Relaxed point defects in Mg2Ti3Se8 (P213)

Each is one defect in a periodic cell, named by the atoms that it adds and removes. Nearby atoms may have rearranged, and its site needn't be the most stable one. Unless it was free, the lattice is the bulk crystal's, which may come from another functional.

One interstitial Cu atom (CuMg8Se32Ti12, net moment 1 μB), relaxed in r2SCAN with the lattice free:
53
Lattice="10.7457 -0.0043 0.0006 -0.0043 10.7495 0.0094 0.0006 0.0094 10.7188" pbc="T T T"
Mg 0.031 0.013 0.006
Se 1.415 4.125 1.173
Ti 1.29 6.695 1.214
Se 9.569 6.814 1.249
Ti 4.216 9.495 1.237
Ti 6.589 1.178 1.272
Mg 9.408 4.062 1.318
Se 1.588 9.272 1.317
Se 6.757 9.393 1.314
Se 4.081 1.247 1.399
Se 3.931 6.835 1.427
Se 9.287 1.373 1.518
Se 6.748 3.816 1.46
Cu 2.653 2.703 2.65
Se 1.503 6.711 3.796
Se 6.819 1.454 3.915
Se 6.65 6.589 3.916
Se 4.052 9.223 3.884
Se 9.217 3.898 4.026
Se 4.08 4.077 4.024
Mg 1.353 9.415 4.004
Ti 9.419 1.229 4.052
Se 1.206 1.43 4.075
Ti 6.665 4.132 4.068
Ti 4.149 6.661 4.058
Se 9.337 9.495 4.145
Mg -0.002 5.411 5.35
Mg 5.377 10.739 5.408
Se 3.962 6.649 6.529
Ti 1.239 1.279 6.622
Se 9.451 1.331 6.642
Se 6.589 3.96 6.588
Ti 4.141 4.161 6.613
Ti 9.518 9.549 6.623
Se 3.827 1.513 6.665
Mg 6.726 6.712 6.679
Se 1.475 3.937 6.777
Se 9.433 6.961 6.825
Se 1.282 9.575 6.767
Se 6.886 9.41 6.911
Se 1.369 1.573 9.232
Se 3.909 4.057 9.165
Se 9.505 4.2 9.262
Se 9.323 9.315 9.261
Mg 4.087 1.347 9.35
Ti 1.242 4.162 9.381
Se 1.339 6.705 9.386
Se 6.953 6.866 9.369
Se 4.202 9.351 9.445
Se 6.824 1.27 9.51
Ti 9.526 6.672 9.471
Ti 6.658 9.536 9.504
Mg 5.42 5.381 10.713
